Relaxed structures from a DFT study of these cases:
- an N vacancy with added 2 H near the interface of SiO2 on GaN(1-100)
- an N vacancy near the interface of SiO2 on GaN(1-100)

They can include metastable forms and reference structures, such as a clean host or a free molecule. Learned potentials proposed many of the starting structures, and made any amorphous part.

A periodic cell (Ga80H6N79O70Si35, charge +2, net moment 1 μB), relaxed in r2SCAN:
270
Lattice="12.7344 0 0 0 10.3688 0 -0.7418 0.9081 25.2844" pbc="T T T"
N 10.881 4.689 0.475
Ga 10.895 2.713 0.606
Ga 1.395 2.774 0.64
N 1.384 4.729 0.637
N 4.576 4.812 0.59
Ga 10.931 7.92 0.631
Ga 1.393 8.022 0.604
N 10.844 9.876 0.628
N 1.457 10.008 0.571
N 7.716 4.603 0.7
Ga 4.545 8.031 0.75
Ga 7.739 7.991 0.669
Ga 4.59 2.858 0.763
N 4.617 9.989 0.79
Ga 7.727 2.68 0.92
N 7.694 9.952 0.881
Ga 12.517 0.222 1.471
Ga 12.488 5.412 1.472
Ga 2.965 5.459 1.549
N 2.974 2.215 1.641
N 12.511 2.171 1.551
Ga 6.158 5.41 1.629
Ga 9.327 5.355 1.567
N 9.342 7.299 1.61
N 2.927 7.4 1.642
N 6.152 7.351 1.646
N 12.544 7.364 1.571
Ga 9.335 0.194 1.704
Ga 2.983 0.265 1.655
N 9.391 2.138 1.717
Ga 6.141 0.246 1.802
N 6.104 2.186 1.801
N 12.499 4.775 3.337
Ga 12.505 2.814 3.388
N 2.961 4.799 3.393
N 9.335 4.763 3.42
Ga 9.341 7.967 3.441
Ga 12.521 8.003 3.399
N 12.517 9.964 3.351
Ga 2.957 2.844 3.458
Ga 9.359 2.812 3.505
N 6.141 4.789 3.466
Ga 2.938 8.015 3.464
Ga 6.149 7.991 3.479
N 9.34 9.921 3.509
N 2.956 9.972 3.467
Ga 6.137 2.841 3.571
N 6.139 9.938 3.58
Ga 1.344 0.246 4.332
Ga 10.952 0.221 4.349
Ga 1.349 5.425 4.3
Ga 10.939 5.417 4.319
Ga 4.53 0.243 4.416
Ga 7.755 0.223 4.421
N 1.351 2.199 4.35
N 4.523 2.195 4.423
N 7.759 2.18 4.424
N 10.955 2.176 4.388
Ga 4.533 5.437 4.353
Ga 7.75 5.418 4.36
N 1.35 7.376 4.379
N 4.535 7.381 4.388
N 7.749 7.362 4.39
N 10.948 7.365 4.365
Ga 1.351 2.842 6.177
Ga 4.538 2.846 6.228
Ga 7.747 2.836 6.235
Ga 10.929 2.836 6.202
N 1.353 4.795 6.157
N 4.541 4.797 6.194
N 7.742 4.787 6.202
N 10.925 4.789 6.172
Ga 1.357 8.024 6.203
Ga 4.54 8.023 6.216
Ga 7.74 8.015 6.216
Ga 10.937 8.015 6.196
N 1.352 9.978 6.184
N 4.533 9.971 6.241
N 10.933 9.968 6.201
N 7.742 9.964 6.253
N 2.936 2.204 7.118
N 6.142 2.201 7.135
N 12.509 2.201 7.13
Ga 2.941 5.44 7.082
Ga 6.14 5.437 7.094
Ga 9.339 5.431 7.098
Ga 12.508 5.438 7.092
N 2.943 7.391 7.148
N 6.135 7.388 7.14
N 9.346 7.382 7.125
Ga 2.936 10.622 7.107
Ga 6.133 10.616 7.124
Ga 9.343 10.617 7.116
Ga 12.512 10.618 7.11
N 9.342 2.2 7.152
N 12.519 7.39 7.168
Ga -0.24 2.862 8.938
Ga 2.95 2.858 8.925
Ga 6.144 2.86 8.947
N -0.234 4.816 8.945
N 2.942 4.81 8.925
N 6.136 4.81 8.933
N 9.332 4.802 8.946
Ga 9.341 8.036 8.94
Ga 9.317 2.854 8.973
Ga -0.209 8.036 9.002
Ga 2.952 8.042 8.976
Ga 6.128 8.034 8.968
N -0.228 9.987 8.965
N 2.943 9.988 8.951
N 6.122 9.982 8.962
N 9.325 9.99 8.969
N 1.352 2.201 9.842
N 4.548 2.211 9.849
Ga 7.734 5.435 9.844
Ga 1.364 5.481 9.829
Ga 4.54 5.458 9.824
Ga 1.373 10.613 9.85
Ga 7.708 10.643 9.843
Ga 10.911 10.635 9.842
N 7.718 2.224 9.915
N 10.916 2.219 9.912
Ga 10.906 5.457 9.864
N 4.525 7.41 9.934
N 7.752 7.389 9.852
N 10.917 7.41 9.919
Ga 4.53 10.624 9.864
N 1.397 7.428 9.992
Ga 1.391 2.926 11.596
Ga 4.543 2.876 11.641
N 4.533 4.83 11.642
Ga 7.755 8.055 11.638
Ga 10.89 2.922 11.713
N 7.713 4.805 11.676
N 1.368 4.87 11.653
N 10.889 4.853 11.719
Ga 10.918 8.028 11.744
N 1.358 9.961 11.729
N 4.487 9.996 11.697
N 7.692 10.003 11.664
N 10.93 9.982 11.73
Ga 7.677 2.873 11.753
Ga 4.534 8.058 11.772
Ga 1.417 8.024 11.877
Ga -0.216 10.72 12.395
N 2.937 2.264 12.52
N -0.197 2.241 12.604
N 9.312 2.19 12.595
Ga -0.224 5.399 12.602
Ga 2.969 5.447 12.605
Ga 6.122 5.411 12.589
O -0.226 7.316 12.563
N 6.193 7.37 12.563
Ga 6.092 10.586 12.635
Ga 9.278 10.631 12.563
N 6.083 2.179 12.73
N 9.337 7.488 12.736
Ga 2.947 10.658 12.697
Ga 9.264 5.421 12.751
N 3.007 7.412 13.043
H 9.324 2.475 13.575
O 2.909 4.51 14.133
Si 0.029 2.871 14.234
Si 2.904 2.923 14.155
O -0.146 4.455 14.172
O 6.029 4.478 14.156
Si 6.216 7.995 14.201
O 5.967 9.575 14.158
O 9.187 9.859 14.195
H 2.754 10.31 14.168
Si 5.775 2.912 14.328
Si 9.064 8.274 14.304
H 12.301 9.876 14.488
H 0.317 9.985 14.48
O 1.491 2.386 14.772
O 4.288 2.417 14.822
Si 3.49 7.515 14.833
O 5.059 7.076 14.873
O 7.661 7.67 14.861
O 11.633 2.088 15.122
O 10.313 5.252 15.363
O 6.722 2.315 15.475
O 10.15 7.896 15.453
O 3.61 8.94 15.651
O 2.62 6.541 15.805
Si 10.791 6.618 16.088
O -0.437 6.913 16.424
O 8.252 4.053 16.637
Si 11.552 2.049 16.737
Si 9.752 4.488 16.693
Si 7.369 2.688 16.887
O 8.262 1.393 17.164
O 10.753 3.393 17.207
O 10.765 0.782 17.336
O 0.29 2.166 17.333
Si 3.934 9.107 17.253
Si 2.802 6.364 17.431
O 10.054 5.95 17.572
O 0.497 9.067 17.635
O 2.853 10.23 17.716
Si 0.133 7.51 17.841
O 3.727 7.614 17.874
O 5.339 9.553 17.948
O 3.438 4.977 17.954
O 6.471 3.087 18.143
Si 9.379 0.897 18.195
O 1.349 6.512 18.151
Si 1.556 9.861 18.598
O 9.017 9.834 18.781
Si 0.605 2.276 18.928
O 11.638 7.432 18.902
O 1.751 3.34 19.103
Si 10.307 6.582 19.175
O 9.501 2.049 19.33
Si 3.179 4.023 19.259
O 0.998 0.778 19.372
O 4.28 2.861 19.401
O 8.955 7.37 19.437
Si 5.85 2.551 19.544
Si 5.642 9.839 19.547
O 6.16 0.988 19.671
O 12.038 2.787 19.717
O 1.953 8.747 19.671
Si 8.514 8.852 19.961
O 6.901 8.931 20.078
O 10.583 5.425 20.221
Si 10.706 2.204 20.419
O 4.291 9.715 20.451
O 3.13 4.851 20.63
O 6.5 3.231 20.859
Si 3.025 8.765 20.879
O 11.042 11.079 20.866
O 3.7 7.341 21.035
O 5.592 5.64 21.163
O 8.282 5.084 21.279
O 9.387 9.103 21.304
Si 4.016 5.861 21.501
O 10.213 3.237 21.55
Si 6.766 4.626 21.627
Si 9.852 4.812 21.559
O 12.056 8.847 21.837
Si 10.754 9.826 21.843
O 2.079 9.109 22.122
Si 0.61 9.216 22.803
O 10.422 5.527 22.902
O 3.562 5.704 23.057
O 0.33 10.806 23.084
O 6.687 4.627 23.236
O 10.563 10.459 23.299
O 2.63 0.872 23.807
O 8.217 11.011 23.794
O 8.299 6.551 23.91
O 5.431 11.045 23.854
O 5.65 6.814 24.096
Si 1.091 1.253 24.229
Si 9.891 6.404 24.178
O 0.594 8.364 24.164
Si 9.736 1.036 24.28
O 0.761 2.814 24.323
Si 6.912 5.847 24.266
Si 4.056 6.583 24.324
O 10.057 2.606 24.362
O 10.45 7.883 24.351
H 7.08 8.697 24.447
Si 6.863 1.132 24.523
Si 4.032 1.281 24.467
O 4.083 2.877 24.504
O 3.474 8.058 24.465
O 6.97 2.701 24.654
H 0.66 5.993 24.961

A periodic cell (Ga80H6N79O70Si35, charge +1), relaxed in r2SCAN:
270
Lattice="12.7344 0 0 0 10.3688 0 -0.7418 0.9081 25.2844" pbc="T T T"
N 10.872 4.718 0.512
Ga 10.894 2.744 0.62
Ga 1.395 2.802 0.644
N 1.379 4.757 0.646
N 4.57 4.843 0.588
Ga 10.929 7.948 0.636
Ga 1.39 8.05 0.6
N 10.845 9.904 0.642
N 1.459 10.036 0.574
N 7.707 4.631 0.71
Ga 7.741 8.022 0.67
Ga 4.59 2.889 0.764
Ga 4.544 8.06 0.75
N 4.619 10.018 0.794
Ga 7.727 2.711 0.927
N 7.695 9.985 0.886
Ga 12.519 0.25 1.475
Ga 12.484 5.442 1.484
N 2.976 2.245 1.646
N 12.514 2.199 1.561
Ga 6.153 5.441 1.628
Ga 9.317 5.385 1.58
Ga 2.964 5.489 1.552
N 9.338 7.33 1.619
N 2.925 7.429 1.645
N 6.152 7.382 1.646
N 12.544 7.393 1.578
Ga 9.336 0.224 1.711
Ga 2.984 0.294 1.656
N 9.39 2.167 1.729
Ga 6.142 0.277 1.804
N 6.104 2.216 1.806
Ga 12.511 2.843 3.395
N 2.969 4.829 3.4
N 9.337 4.793 3.434
N 12.505 4.805 3.35
Ga 9.345 7.998 3.447
Ga 12.526 8.033 3.404
N 12.523 9.994 3.357
Ga 9.362 2.842 3.513
Ga 2.963 2.874 3.463
N 6.146 4.82 3.47
Ga 2.944 8.045 3.465
Ga 6.155 8.022 3.479
N 2.964 10.002 3.469
N 9.345 9.951 3.515
Ga 6.143 2.872 3.575
N 6.146 9.969 3.583
Ga 1.352 0.275 4.336
Ga 10.942 5.447 4.329
Ga 1.356 5.455 4.308
Ga 4.538 0.274 4.419
Ga 7.761 0.254 4.427
Ga 10.959 0.251 4.355
N 1.359 2.229 4.354
N 4.531 2.226 4.427
N 7.763 2.211 4.432
N 10.959 2.206 4.394
Ga 7.753 5.449 4.371
Ga 4.542 5.467 4.361
N 1.356 7.405 4.38
N 4.544 7.411 4.386
N 7.752 7.392 4.395
N 10.952 7.395 4.369
Ga 1.363 2.869 6.183
Ga 4.551 2.874 6.235
Ga 7.758 2.865 6.245
Ga 10.938 2.864 6.21
N 1.367 4.824 6.164
N 4.561 4.826 6.203
N 7.753 4.817 6.214
N 10.932 4.819 6.183
Ga 7.751 8.047 6.221
Ga 10.947 8.046 6.2
Ga 1.369 8.054 6.204
Ga 4.556 8.054 6.214
N 1.364 10.008 6.183
N 4.548 10.002 6.241
N 10.943 9.998 6.203
N 7.755 9.996 6.256
Ga 2.948 0.283 7.112
Ga 6.146 0.276 7.13
Ga 9.357 0.277 7.128
Ga 12.524 0.275 7.118
N 2.95 2.234 7.115
N 6.156 2.232 7.145
N 12.519 2.23 7.128
Ga 2.958 5.469 7.088
Ga 6.156 5.467 7.111
Ga 9.349 5.462 7.111
Ga 12.521 5.468 7.096
N 2.964 7.419 7.131
N 6.149 7.416 7.147
N 9.353 7.412 7.128
N 9.351 2.232 7.162
N -0.205 7.417 7.162
Ga -0.223 2.881 8.941
Ga 2.964 2.88 8.928
N -0.216 4.84 8.949
N 2.97 4.833 8.925
Ga 9.355 8.075 8.944
N 2.958 10.021 8.943
Ga 6.16 2.88 8.963
Ga 9.337 2.877 8.99
N 6.164 4.834 8.96
N 9.345 4.831 8.968
Ga -0.185 8.065 9
Ga 2.98 8.078 8.956
Ga 6.144 8.065 8.977
N -0.215 10.012 8.958
N 6.144 10.011 8.962
N 9.346 10.026 8.974
N 1.369 2.229 9.822
N 4.564 2.234 9.847
Ga 1.39 5.508 9.831
Ga 4.557 5.486 9.838
Ga 7.73 10.673 9.85
N 7.736 2.263 9.941
N 10.931 2.253 9.911
Ga 7.749 5.463 9.862
Ga 10.939 5.484 9.855
N 4.545 7.436 9.932
N 7.77 7.413 9.87
N 10.922 7.431 9.905
N 1.438 7.45 9.939
Ga 1.376 10.64 9.878
Ga 4.541 10.645 9.865
Ga 10.948 10.662 9.88
Ga 1.377 2.907 11.598
Ga 4.551 2.889 11.645
N 4.57 4.847 11.65
N 1.387 4.87 11.639
Ga 10.944 2.884 11.738
N 10.911 4.857 11.744
Ga 7.75 8.107 11.651
Ga 10.964 8.112 11.719
N 1.38 10.009 11.699
N 4.513 10.015 11.687
N 7.71 10.037 11.666
N 10.952 10.028 11.717
Ga 7.705 2.871 11.796
N 7.77 4.835 11.766
Ga 1.482 8.1 11.814
Ga 4.546 8.081 11.78
O -0.147 7.338 12.34
N 2.947 2.286 12.504
Ga 9.342 5.6 12.49
N -0.173 2.231 12.588
N 9.339 2.215 12.625
Ga -0.172 5.433 12.613
Ga 6.119 5.429 12.646
Ga 2.977 5.464 12.59
N 6.208 7.382 12.57
Ga 6.102 10.599 12.644
Ga 9.323 10.645 12.566
N 6.093 2.192 12.727
N 9.358 7.508 12.749
Ga -0.181 10.595 12.733
Ga 2.945 10.674 12.684
N 3.026 7.423 13.021
H 9.374 2.459 13.617
H 11.643 6.675 13.978
Si 2.897 2.942 14.14
O 2.926 4.533 14.117
Si 0.026 2.859 14.213
O -0.146 4.454 14.166
O 6.083 4.452 14.183
Si 6.212 8.003 14.216
O 5.959 9.578 14.157
O 9.087 9.887 14.184
H -0.173 10.031 14.165
H 2.848 10.332 14.159
Si 5.774 2.889 14.345
Si 9.064 8.312 14.371
O 1.495 2.406 14.758
O 4.272 2.435 14.809
Si 3.477 7.513 14.83
O 5.05 7.063 14.855
O 7.657 7.663 14.866
O 11.607 2.109 15.079
O 10.078 5.317 15.271
Si 11.091 6.602 15.3
O 10.183 7.926 15.45
O 6.65 2.188 15.48
O 3.613 8.931 15.642
O 2.581 6.549 15.787
O 8.208 3.957 16.407
O 12.224 6.652 16.397
Si 11.497 2.149 16.694
Si 9.629 4.606 16.685
Si 7.38 2.639 16.838
O 10.676 3.474 17.081
O 8.248 1.335 17.156
O 10.78 0.858 17.345
O 0.242 2.328 17.284
Si 3.849 9.102 17.257
Si 2.7 6.363 17.426
O 0.378 8.938 17.566
O 2.715 10.186 17.668
O 9.645 5.718 17.824
Si -0.04 7.382 17.767
O 3.336 4.971 17.944
O 3.636 7.608 17.876
O 5.242 9.576 17.955
O 6.538 3.089 18.128
O 1.25 6.48 18.14
Si 9.386 0.901 18.192
Si 1.395 9.789 18.515
O 11.472 7.348 18.806
O 9.045 9.839 18.802
Si 0.536 2.279 18.879
Si 10.143 6.495 19.149
O 0.791 0.724 19.224
O 1.764 3.224 19.178
O 9.467 2.062 19.328
O 4.304 2.905 19.333
Si 3.144 4.007 19.251
Si 5.864 2.586 19.512
Si 5.589 9.869 19.544
O 8.879 7.383 19.57
O 6.108 1.015 19.673
O 11.999 2.826 19.699
O 1.852 8.763 19.655
Si 8.486 8.885 19.984
O 6.863 8.989 20.071
O 10.585 5.508 20.337
Si 10.673 2.242 20.408
O 4.229 9.723 20.439
O 3.125 4.827 20.634
O 6.475 3.274 20.846
Si 2.951 8.775 20.832
O 11.029 0.761 20.889
O 3.616 7.341 20.981
O 5.573 5.689 21.164
O 8.264 5.104 21.346
O 9.319 9.201 21.349
Si 3.987 5.883 21.474
O 10.179 3.251 21.563
Si 6.738 4.661 21.63
Si 9.843 4.833 21.598
O 12.015 8.882 21.845
Si 10.718 9.872 21.845
O 2.043 9.116 22.109
Si 0.578 9.24 22.793
O 10.408 5.489 22.983
O 3.557 5.75 23.046
O 0.33 10.835 23.086
O 6.621 4.662 23.246
O 10.573 10.484 23.325
O 2.633 0.893 23.81
O 8.223 11.044 23.806
O 8.286 6.569 23.934
O 5.436 11.077 23.862
O 5.643 6.863 24.123
Si 1.093 1.277 24.227
Si 9.879 6.416 24.204
O 0.572 8.394 24.163
Si 9.742 1.066 24.289
O 0.771 2.84 24.331
Si 6.892 5.873 24.271
Si 4.047 6.62 24.316
O 10.062 2.635 24.383
O 10.439 7.896 24.37
H 7.093 8.735 24.448
Si 6.869 1.167 24.527
Si 4.034 1.308 24.468
O 4.082 2.904 24.509
O 3.458 8.091 24.47
O 6.979 2.736 24.66
H 0.652 6.023 24.97

A periodic cell (Ga80H6N79O70Si35, charge -1), relaxed in r2SCAN:
270
Lattice="12.7344 0 0 0 10.3688 0 -0.7418 0.9081 25.2844" pbc="T T T"
Ga 10.881 2.736 0.617
Ga 1.379 2.809 0.646
N 10.854 4.715 0.567
N 1.36 4.763 0.637
N 4.561 4.834 0.574
Ga 10.92 7.945 0.648
Ga 1.375 8.058 0.592
N 10.829 9.899 0.645
N 1.443 10.047 0.562
N 7.698 4.623 0.701
Ga 4.532 8.048 0.728
Ga 7.726 8.017 0.663
Ga 4.579 2.885 0.763
N 4.606 10.011 0.777
Ga 7.713 2.704 0.925
N 7.682 9.98 0.875
Ga 12.506 0.252 1.48
Ga 12.476 5.446 1.506
Ga 2.951 5.491 1.539
Ga 2.971 0.294 1.649
N 2.962 2.245 1.632
N 12.501 2.199 1.553
Ga 6.141 5.436 1.622
Ga 9.295 5.384 1.602
N 9.321 7.329 1.61
N 2.913 7.432 1.621
N 6.136 7.377 1.629
N 12.54 7.398 1.577
Ga 9.32 0.221 1.712
N 9.376 2.161 1.718
Ga 6.127 0.271 1.798
N 6.089 2.21 1.796
N 12.492 4.805 3.349
N 12.508 9.996 3.346
Ga 12.496 2.845 3.397
N 2.951 4.83 3.374
N 9.318 4.79 3.435
Ga 9.328 7.998 3.448
Ga 12.514 8.037 3.408
N 2.946 10.002 3.45
Ga 9.347 2.84 3.512
Ga 2.947 2.876 3.457
N 6.129 4.818 3.451
Ga 2.929 8.045 3.454
Ga 6.137 8.019 3.472
N 9.329 9.95 3.505
Ga 6.126 2.87 3.571
N 6.128 9.966 3.567
Ga 1.337 0.277 4.334
N 1.345 2.23 4.338
Ga 10.927 5.446 4.335
Ga 1.345 5.456 4.309
Ga 4.521 5.466 4.349
Ga 4.519 0.273 4.412
Ga 7.743 0.253 4.425
Ga 10.943 0.251 4.356
N 4.512 2.225 4.408
N 7.745 2.208 4.412
N 10.945 2.205 4.378
Ga 7.733 5.448 4.372
N 1.345 7.407 4.365
N 4.524 7.41 4.364
N 7.733 7.391 4.376
N 10.936 7.395 4.353
N 1.35 4.823 6.141
Ga 1.344 2.871 6.182
Ga 4.53 2.875 6.228
Ga 7.741 2.863 6.24
Ga 10.922 2.863 6.209
N 4.532 4.825 6.171
N 7.732 4.814 6.191
N 10.917 4.816 6.164
Ga 7.733 8.044 6.219
Ga 10.929 8.043 6.202
Ga 1.349 8.053 6.204
Ga 4.534 8.052 6.208
N 1.345 10.007 6.164
N 4.523 10 6.217
N 7.736 9.992 6.236
N 10.927 9.995 6.185
Ga 2.926 0.282 7.108
Ga 6.124 0.273 7.117
Ga 9.34 0.273 7.127
Ga 12.505 0.273 7.119
N 2.931 2.233 7.099
N 6.133 2.227 7.111
N 9.335 2.226 7.131
N 12.505 2.226 7.11
Ga 2.936 5.466 7.085
Ga 6.131 5.465 7.095
Ga 9.331 5.456 7.113
Ga 12.502 5.465 7.099
N 2.942 7.417 7.115
N 6.126 7.415 7.115
N 9.335 7.407 7.103
N 12.512 7.417 7.143
Ga -0.247 2.889 8.942
Ga 2.942 2.881 8.929
Ga 6.145 2.889 8.944
N -0.234 4.841 8.918
N 2.941 4.832 8.905
N 6.13 4.835 8.904
N 9.328 4.822 8.929
Ga 9.337 8.058 8.946
N -0.231 10.003 8.937
N 2.93 10.018 8.922
N 6.113 10.001 8.925
N 9.329 10.012 8.946
Ga 9.323 2.876 8.98
Ga -0.22 8.054 9.009
Ga 2.95 8.073 8.959
Ga 6.129 8.055 8.968
N 1.35 2.227 9.816
N 4.547 2.233 9.822
Ga 1.355 5.496 9.833
Ga 4.542 5.478 9.82
N 7.742 7.407 9.829
Ga 4.521 10.645 9.844
Ga 7.706 10.659 9.825
N 7.714 2.237 9.875
N 10.918 2.235 9.878
Ga 7.737 5.447 9.871
Ga 10.897 5.467 9.901
N 1.408 7.443 9.933
N 4.521 7.431 9.902
N 10.903 7.425 9.891
Ga 1.349 10.635 9.874
Ga 10.928 10.652 9.878
Ga 1.357 2.911 11.604
Ga 4.546 2.898 11.629
N 7.684 4.803 11.648
N 1.372 4.871 11.638
N 4.53 4.851 11.622
Ga 7.772 8.06 11.642
N 4.486 10.013 11.649
N 7.667 10.022 11.616
Ga 7.69 2.901 11.734
Ga 10.927 2.921 11.718
N 10.918 4.833 11.686
Ga 10.886 8.069 11.742
N 1.356 10 11.684
N 10.942 10.017 11.692
Ga 1.425 8.087 11.824
Ga 4.536 8.079 11.757
O -0.189 7.332 12.383
N 9.316 2.193 12.539
N 2.944 2.28 12.492
N 6.179 7.379 12.543
Ga 9.288 10.636 12.518
N -0.183 2.219 12.598
Ga -0.247 5.409 12.586
Ga 6.14 5.413 12.578
Ga 2.959 5.461 12.58
Ga 6.092 10.601 12.6
N 6.082 2.189 12.699
N 9.307 7.627 12.725
Ga -0.219 10.59 12.715
Ga 2.928 10.667 12.654
N 3.004 7.435 12.998
Ga 9.242 5.283 13.105
H 9.318 2.485 13.519
H 11.37 6.471 13.986
Si 2.926 2.934 14.129
O 2.958 4.522 14.107
O 6.015 4.473 14.148
O 5.864 9.588 14.108
H -0.185 10.015 14.144
H 2.83 10.322 14.128
Si 0.053 2.862 14.211
O -0.122 4.451 14.166
Si 6.187 8.021 14.177
O 8.98 10 14.178
Si 5.791 2.902 14.307
Si 9.017 8.401 14.288
O 1.528 2.415 14.768
O 4.302 2.415 14.805
Si 3.457 7.543 14.781
O 5.024 7.102 14.852
O 7.622 7.754 14.856
O 11.717 2.09 15.157
O 6.731 2.26 15.436
Si 11.117 6.797 15.361
O 10.14 8.066 15.385
O 3.555 8.945 15.65
O 2.555 6.56 15.715
O 10.396 5.58 16.078
O -0.272 7.266 16.093
O 8.605 3.701 16.432
Si 11.663 2.036 16.762
Si 7.494 2.597 16.797
Si 9.866 4.458 17.057
O 8.142 1.191 17.232
O 10.749 0.808 17.272
O 11.069 3.431 17.29
Si 2.646 6.368 17.335
Si 3.816 9.07 17.257
O 0.392 1.941 17.433
Si -0.072 7.487 17.675
O 2.67 10.119 17.73
O 3.248 4.955 17.839
O 3.628 7.557 17.841
O 6.63 3.167 18.045
O 1.185 6.526 18.029
O 0.235 9.051 17.953
O 5.204 9.557 17.969
Si 9.399 0.86 18.161
O 9.488 5.137 18.462
O 11.321 7.103 18.473
Si 1.457 9.753 18.733
O 9.155 9.82 18.855
Si 0.673 2.166 19.015
O 1.849 3.207 19.23
Si 3.17 4.095 19.214
O 9.538 2.067 19.256
Si 10.106 6.397 19.255
Si 5.967 2.678 19.436
O 4.424 3.111 19.365
O 8.85 7.37 19.506
Si 5.607 9.933 19.518
O 6.106 1.09 19.571
O 1.041 11.062 19.58
O 2.019 8.633 19.736
O 12.111 2.748 19.772
Si 8.511 8.867 19.976
O 6.893 9.064 20.052
Si 10.702 2.251 20.377
O 3.113 5.055 20.514
O 4.286 9.829 20.483
O 10.732 5.836 20.635
O 6.66 3.287 20.78
O 10.953 0.775 20.934
Si 3.076 8.821 20.933
O 5.62 5.625 21.14
O 3.867 7.473 21.219
O 8.351 5.184 21.375
O 9.339 9.12 21.364
O 10.23 3.332 21.474
Si 4.057 5.92 21.48
Si 6.839 4.663 21.605
Si 9.925 4.904 21.672
O 12.047 8.912 21.817
Si 10.709 9.852 21.855
O 2.083 9.191 22.14
Si 0.596 9.282 22.782
O 3.586 5.68 23.033
O 10.428 5.384 23.144
O 0.312 10.871 23.076
O 6.699 4.65 23.222
O 10.56 10.431 23.35
O 2.617 0.921 23.805
O 8.213 11.043 23.795
O 5.423 11.078 23.848
O 8.3 6.588 23.958
O 5.647 6.827 24.089
O 0.577 8.427 24.145
Si 1.077 1.301 24.225
Si 9.735 1.046 24.292
O 0.758 2.863 24.323
Si 6.912 5.861 24.263
Si 9.882 6.402 24.272
Si 4.052 6.585 24.297
O 10.061 2.615 24.373
O 10.465 7.875 24.393
O 3.465 8.06 24.445
H 7.059 8.735 24.438
Si 6.857 1.162 24.52
Si 4.025 1.313 24.463
O 4.084 2.908 24.502
O 6.961 2.73 24.654
H 0.622 6.024 24.96
